Relaxed structures from a DFT study of an N dangling bond (backed by two Si) near the interface of nitrided SiO2 on Si(001)

They can include metastable forms and reference structures, such as a clean host or a free molecule. Learned potentials proposed many of the starting structures, and made any amorphous part.

A periodic cell (H9N18O158Si338, charge -1), relaxed in HSE06:
523
Lattice="12.1738 12.1738 0 -12.1738 12.1738 0 0.1774 0.0424 29.7856" pbc="T T T"
O 0.743 5.752 0.16
O -7.297 9.822 0.199
O 4.874 9.831 0.198
O 0.747 17.935 0.16
Si -1.487 11.706 0.309
Si 10.695 11.729 0.346
O 7.219 14.762 0.346
Si -10.563 12.461 0.362
Si 1.6 12.467 0.36
O -5.003 14.86 0.383
Si -3.425 15.221 0.524
Si 4.024 5.361 0.591
Si -1.407 7.891 0.621
Si -5.792 10.353 0.606
Si 6.368 10.358 0.63
Si 8.767 15.219 0.581
Si 4.025 17.551 0.583
Si -1.41 20.05 0.617
O 1.278 3.399 0.67
Si -8.747 9.27 0.732
Si 3.422 9.272 0.739
Si -6.393 14.094 0.676
Si 5.784 14.084 0.686
O 1.287 15.585 0.677
Si -3.676 6.995 0.755
Si -3.677 19.151 0.754
Si 0.072 6.341 1.573
Si 0.072 18.51 1.578
Si -2.397 13.425 1.702
Si 1.415 2.195 1.765
Si -1.227 9.888 1.826
Si 9.793 13.43 1.757
Si 1.402 14.37 1.764
Si -1.23 22.051 1.82
Si -3.559 4.961 1.907
Si 3.753 7.282 1.894
Si -4.825 8.641 1.924
Si 7.353 8.634 1.916
Si -7.319 15.824 1.941
Si 4.854 15.832 1.924
Si -3.551 17.117 1.9
Si 3.755 19.461 1.9
Si -9.75 10.935 1.964
Si 2.41 10.937 1.966
Si -6.055 12.205 1.993
Si 6.102 12.204 2.02
Si -0.528 1.835 3.118
Si -1.611 5.442 3.106
Si 1.835 6.754 3.141
Si -0.554 14.004 3.093
Si -1.615 17.613 3.105
Si 1.837 18.926 3.141
Si -4.14 12.788 3.211
Si 8.026 12.786 3.233
Si -5.431 16.498 3.213
Si 6.739 16.494 3.214
Si 0.601 22.476 3.25
Si -6.613 7.913 3.26
Si 5.558 7.912 3.255
Si -3.004 9.284 3.256
Si 9.168 9.282 3.255
Si 0.597 10.297 3.26
Si -7.923 11.645 3.291
Si 4.231 11.636 3.306
Si -9.1 15.141 3.274
Si 3.074 15.134 3.263
Si 0.039 0.019 4.541
Si -1.115 3.647 4.533
Si 2.426 4.883 4.5
Si -2.317 7.329 4.455
Si 0.031 12.2 4.531
Si -4.792 14.642 4.534
Si 7.379 14.645 4.546
Si -1.117 15.813 4.524
Si 2.429 17.052 4.495
Si -2.315 19.5 4.454
Si -6.026 6.101 4.615
Si 1.253 8.505 4.601
Si -7.276 9.763 4.57
Si 4.896 9.756 4.574
Si -6.022 18.276 4.613
Si 1.252 20.681 4.596
Si -3.595 11.031 4.663
Si 8.579 11.023 4.671
Si -8.471 13.41 4.695
Si 3.7 13.413 4.699
Si -2.965 3.078 5.898
Si 0.661 4.277 5.926
Si 4.271 5.487 5.888
Si -4.145 6.721 5.877
Si -0.573 7.916 5.929
Si -9.084 9.134 5.931
Si 3.089 9.13 5.936
Si -5.45 10.38 5.941
Si 6.721 10.376 5.945
Si -2.966 15.25 5.892
Si 0.66 16.445 5.917
Si 4.269 17.657 5.889
Si -4.145 18.897 5.877
Si -0.573 20.092 5.927
Si -1.744 11.61 5.964
Si 10.431 11.608 5.968
Si -10.333 12.789 5.961
Si 1.832 12.792 5.957
Si -6.596 14.031 5.951
Si 5.573 14.03 5.957
Si 1.264 2.465 7.297
Si -3.572 4.906 7.268
Si 0.045 6.1 7.286
Si 3.694 7.298 7.283
Si -4.8 8.534 7.256
Si 7.375 8.532 7.26
Si -1.155 9.752 7.291
Si -9.7 10.953 7.292
Si 2.471 10.955 7.288
Si -6.032 12.195 7.309
Si 6.141 12.194 7.312
Si -2.367 13.44 7.287
Si 9.807 13.44 7.29
Si 1.262 14.64 7.297
Si -7.256 15.86 7.277
Si 4.915 15.861 7.282
Si -3.571 17.078 7.264
Si 0.047 18.271 7.278
Si 3.693 19.474 7.279
Si -1.153 21.924 7.293
Si 3.096 3.068 8.648
Si -6.636 7.913 8.618
Si 5.539 7.912 8.621
Si -2.992 9.149 8.636
Si 9.183 9.149 8.639
Si -7.872 11.578 8.642
Si 4.299 11.578 8.642
Si -4.188 12.801 8.637
Si 7.985 12.8 8.639
Si 3.094 15.241 8.649
Si -5.421 16.485 8.621
Si 6.752 16.485 8.623
Si -1.765 17.686 8.648
Si 1.871 18.878 8.648
Si -0.553 1.867 8.659
Si -1.766 5.513 8.653
Si 1.871 6.705 8.653
Si 0.67 10.335 8.659
Si -0.555 14.041 8.658
Si 0.671 22.508 8.661
Si -1.142 3.702 10.005
Si 2.508 4.899 10.025
Si -6.023 6.121 10.019
Si 6.152 6.12 10.02
Si -2.387 7.334 10.019
Si 1.262 8.512 10.035
Si -7.271 9.733 9.984
Si 4.902 9.733 9.985
Si -3.596 10.968 9.995
Si 8.579 10.968 9.997
Si -12.11 12.185 9.978
Si 0.063 12.185 9.977
Si -8.487 13.404 9.988
Si 3.686 13.403 9.989
Si -4.805 14.641 9.959
Si 7.369 14.641 9.961
Si -1.142 15.877 10.004
Si 2.507 17.074 10.024
Si -2.386 19.506 10.018
Si 1.262 20.684 10.034
Si -2.981 3.094 11.318
Si -5.442 10.345 11.325
Si 6.732 10.345 11.326
Si -1.749 11.567 11.328
Si 10.426 11.567 11.329
Si -6.642 14.027 11.294
Si 5.531 14.026 11.294
Si -2.981 15.268 11.317
Si 0.683 4.286 11.379
Si 4.328 5.54 11.402
Si -4.202 6.72 11.395
Si -0.573 7.93 11.401
Si 3.087 9.125 11.388
Si -10.3 12.777 11.36
Si 1.873 12.776 11.36
Si 0.683 16.46 11.378
Si 4.327 17.715 11.401
Si -4.201 18.893 11.394
Si -0.573 20.103 11.4
Si 3.087 21.299 11.387
Si -6.09 12.182 12.626
Si 6.084 12.182 12.627
Si -2.333 13.433 12.609
Si 9.841 13.432 12.611
Si 1.313 2.442 12.707
Si -3.585 4.873 12.74
Si -4.833 8.554 12.738
Si 7.341 8.553 12.737
Si -9.748 10.938 12.74
Si 2.426 10.938 12.741
Si 1.313 14.616 12.706
Si -7.186 15.849 12.674
Si 4.988 15.849 12.673
Si -3.585 17.046 12.74
Si 0.044 6.094 12.751
Si 3.712 7.357 12.822
Si -1.174 9.776 12.752
Si 0.044 18.267 12.75
Si 3.712 19.531 12.821
Si -1.173 21.949 12.752
Si -4.21 12.834 13.839
Si 7.964 12.833 13.841
Si -0.525 1.814 14.028
Si -7.901 11.555 14.028
Si 4.273 11.555 14.029
Si -0.525 13.988 14.027
Si -8.983 15.227 14.01
Si 3.191 15.227 14.009
Si -1.758 5.419 14.121
Si 1.827 6.736 14.138
Si -3.012 9.182 14.087
Si 9.162 9.181 14.087
Si -5.4 16.424 14.105
Si 6.773 16.424 14.105
Si -1.757 17.592 14.121
Si 1.828 18.909 14.138
Si -6.604 7.979 14.188
Si 5.57 7.979 14.189
Si 0.614 10.353 14.184
Si 0.614 22.527 14.184
Si -3.638 11.132 15.289
Si 8.535 11.131 15.29
Si -4.759 14.529 15.345
Si 7.414 14.529 15.346
Si 2.524 4.842 15.354
Si -2.386 7.294 15.371
Si -8.415 13.397 15.37
Si 3.759 13.397 15.37
Si 2.524 17.015 15.354
Si -2.386 19.467 15.37
Si -1.13 3.563 15.476
Si -7.21 9.881 15.541
Si 4.964 9.881 15.541
Si 0.015 12.226 15.513
Si 12.19 12.225 15.514
Si -1.13 15.736 15.475
Si -6.006 18.224 15.487
Si 6.167 18.224 15.485
Si 1.181 8.526 15.591
Si 1.182 20.699 15.591
Si -6.411 13.446 16.602
Si 5.762 13.446 16.603
Si 0.881 3.862 16.694
Si 4.17 5.826 16.709
Si -4.245 6.978 16.72
Si -5.544 11.218 16.674
Si 6.629 11.218 16.675
Si -2.055 12.178 16.677
Si 10.119 12.178 16.677
Si -10.307 13.088 16.727
Si 1.866 13.088 16.727
Si -2.806 14.579 16.659
Si 9.368 14.579 16.659
Si 0.881 16.036 16.692
Si 4.171 17.999 16.708
Si -4.243 19.15 16.722
Si 3.189 8.896 16.799
Si 3.19 21.069 16.798
Si -0.799 8.086 16.877
H -1.38 9.458 16.923
Si -0.798 20.259 16.876
H -1.38 21.631 16.923
O 3.711 7.363 17.005
O -4.934 8.486 17.011
O 7.242 8.486 17.011
O 3.711 19.536 17.005
O 1.392 2.401 17.26
O 1.392 14.575 17.259
O 0.721 4.878 17.954
O -9.848 12.148 17.993
O 2.324 12.148 17.992
H -6.586 14.006 17.968
H 5.588 14.006 17.969
O 0.724 17.054 17.951
O -3.146 15.384 18.09
O 9.027 15.381 18.093
O 4.227 5.173 18.204
N -2.203 11.348 18.226
N 9.971 11.349 18.228
O 4.231 17.346 18.204
N -4.977 10.806 18.334
N 7.197 10.805 18.336
N -9.161 9.491 18.44
N 3.013 9.492 18.441
O 0.421 10.466 18.384
O 0.422 22.642 18.381
Si -5.132 9.106 18.512
Si 7.043 9.104 18.512
Si -10.215 10.798 18.816
Si 1.958 10.798 18.817
Si -3.762 6.688 19.015
O -6.604 8.753 19.034
O 5.57 8.751 19.032
Si -3.76 18.862 19.018
Si -3.692 11.673 19.077
Si 8.483 11.671 19.079
Si -0.987 7.471 19.232
Si -0.976 10.575 19.199
Si -0.985 19.644 19.231
Si -0.973 22.751 19.197
O -3.972 13.273 19.266
O 8.201 13.271 19.272
O -4.044 8.278 19.402
O 8.132 8.28 19.403
Si 0.839 5.226 19.525
O -5.016 5.834 19.546
Si -3.786 14.875 19.494
Si 8.386 14.872 19.495
Si 0.84 17.4 19.523
O -5.017 18.011 19.546
Si -8.101 8.745 19.61
Si 4.073 8.745 19.609
Si 3.813 5.594 19.72
N -2.222 6.208 19.664
O 0.426 6.793 19.7
Si 3.813 17.768 19.719
N -2.219 18.384 19.667
O 0.428 18.967 19.698
O 3.721 7.196 19.932
O -5.262 15.464 19.868
O 6.912 15.461 19.874
O 3.723 19.369 19.931
N -1.215 9.018 20.043
N -1.211 21.194 20.042
O 2.342 4.99 20.062
O 2.343 17.164 20.06
O -0.291 4.349 20.281
O -0.289 16.523 20.278
O -10.196 11.043 20.409
O 1.982 11.046 20.41
O -0.83 11.699 20.375
O 11.346 11.702 20.374
Si -5.624 16.901 20.541
Si 6.549 16.901 20.541
O -3.407 11.157 20.588
O 8.769 11.158 20.592
Si -1.806 4.801 20.695
O 4.951 4.921 20.656
Si -1.803 16.974 20.7
O 4.95 17.094 20.657
N -2.781 3.305 20.784
N -2.782 15.484 20.782
O -8.139 9.615 20.978
O 4.039 9.617 20.976
Si -2.084 11.681 21.403
Si 10.094 11.68 21.403
Si -9.263 10.577 21.647
Si 2.915 10.578 21.646
Si -1.449 9.026 21.786
Si -1.447 21.197 21.781
O -4.851 17.158 21.94
O 7.323 17.158 21.941
O -2.337 13.086 22.047
O 9.839 13.081 22.06
O -1.682 5.334 22.239
O -1.671 17.506 22.242
O -2.755 20.379 22.244
O -2.753 8.203 22.254
O -8.707 11.932 22.315
O 3.479 11.934 22.311
Si -2.868 14.576 22.297
Si 9.313 14.575 22.297
O -1.7 10.508 22.411
O 10.481 10.506 22.411
O -0.141 8.498 22.58
O -0.146 20.657 22.58
O 2.154 9.711 22.76
O 2.145 21.881 22.757
O -4.328 14.398 23.005
O 7.854 14.396 23.02
O -6.344 12.691 23.065
O 5.841 12.683 23.078
O -1.789 3.007 23.325
O -1.789 15.176 23.319
Si -5.134 5.648 23.389
Si -5.131 17.809 23.395
Si -1.189 4.486 23.535
O 5.444 5.541 23.47
O -4.733 7.207 23.537
Si -1.193 16.653 23.545
O 5.442 17.717 23.467
O -4.731 19.373 23.538
O 0.416 4.449 23.625
Si 0.924 9.141 23.62
Si -7.868 12.488 23.568
Si 4.31 12.483 23.569
O 0.415 16.608 23.64
Si 0.929 21.286 23.616
Si -3.44 8.179 23.735
Si -3.435 20.336 23.725
O 2.892 5.259 24.004
Si -5.195 13.401 23.973
Si 6.987 13.397 23.978
O 2.893 17.417 24.017
O -8.343 13.93 24.165
O 3.852 13.929 24.171
O -3.803 9.648 24.324
O 8.376 9.639 24.316
O -4.397 4.775 24.537
O 0.361 10.331 24.539
O -4.272 12.236 24.539
O -4.396 16.939 24.536
Si 4.369 5.433 24.639
O 1.374 7.949 24.61
O 7.913 12.237 24.565
Si 4.371 17.607 24.64
O 1.392 20.089 24.593
O 0.355 22.455 24.56
Si 1.573 4.659 24.724
H -2.514 7.538 24.662
O -7.997 11.387 24.748
O 4.177 11.383 24.748
Si 1.572 16.817 24.736
H -2.5 19.71 24.653
O -1.824 5.027 24.911
O -1.833 17.195 24.914
O -1.913 11.439 25.079
O 10.273 11.431 25.088
Si -3.472 11.003 25.187
Si 8.719 10.986 25.163
O -6.003 14.148 25.191
O 6.189 14.131 25.22
Si -7.55 14.629 25.433
Si 4.634 14.63 25.439
O 4.524 6.785 25.511
O 4.671 16.25 25.472
O -7.53 16.252 25.476
O 4.526 18.956 25.513
O 1.877 3.317 25.558
Si -3.218 4.639 25.648
O 1.895 15.479 25.572
Si -0.536 10.936 25.733
Si -3.222 16.771 25.659
Si -0.528 23.08 25.745
O 1.109 5.678 25.862
O -6.822 9.383 25.916
O 5.355 9.383 25.917
O 1.111 17.838 25.875
Si 0.869 7.243 25.975
Si 0.88 19.405 25.967
Si -7.811 10.657 26.162
Si 4.361 10.651 26.16
O -0.69 19.591 26.247
O -0.699 7.402 26.273
O -3.145 15.292 26.261
O 9.04 15.322 26.273
Si -6.921 7.859 26.483
Si 5.253 7.855 26.484
O 0.306 12.071 26.498
O 0.324 24.215 26.503
O -9.195 10.005 26.721
O 2.981 10.012 26.731
O -3.832 10.788 26.73
O 8.353 10.777 26.721
O -5.454 7.352 26.846
O 6.721 7.359 26.848
O -3.489 17.819 26.84
O -3.486 5.653 26.851
O -0.899 9.853 26.865
N -8.407 14.224 26.895
N 3.8 14.233 26.912
O -0.93 22.031 26.897
Si 2.288 2.934 27.079
Si 2.306 15.105 27.095
O 1.672 7.808 27.241
O 1.671 19.983 27.234
O -2.973 8.192 27.258
Si -1.38 8.408 27.336
O -7.342 11.752 27.269
O 4.85 11.755 27.257
O -2.974 20.354 27.261
Si -1.379 20.56 27.333
Si -4.034 7.01 27.507
O 10.787 13.671 27.484
O -1.324 13.813 27.483
Si -4.035 19.161 27.504
Si -2.852 14.394 27.623
Si 9.386 14.446 27.601
O 1.137 2.022 27.713
Si 2.855 8.746 27.744
Si 2.856 20.92 27.739
Si 0.057 0.848 27.766
O 4.269 7.945 27.769
Si 0.043 13.058 27.763
H 7.261 13.527 27.824
O 1.217 14.152 27.751
O 4.268 20.114 27.767
N 8.226 13.228 27.872
N -3.935 13.234 27.983
O 2.329 4.229 28.078
Si -3.743 11.629 28.146
Si 8.438 11.556 28.138
Si -7.974 13.031 28.056
Si 4.216 13.027 28.063
O 2.341 16.409 28.082
O -0.858 8.117 28.823
O -2.671 15.535 28.825
O -0.854 20.268 28.818
O -2.643 3.307 28.856
O -2.302 11.233 28.915
O 9.857 11.338 28.912
O -9.266 12.58 28.943
O -4.84 10.792 29.049
O 2.973 12.589 29.004
O 5.357 13.656 29.025
O -4.213 6.778 29.082
O 7.301 10.859 29.052
O -6.935 13.692 29.083
O -4.217 18.951 29.081
H 5.106 5.612 29.217
H 5.111 17.798 29.211
O 2.568 9.188 29.256
N 0.204 12.293 29.343
O 2.567 21.357 29.252
N 0.199 0.122 29.355
Si 2.085 4.683 29.631
Si 2.087 16.865 29.633
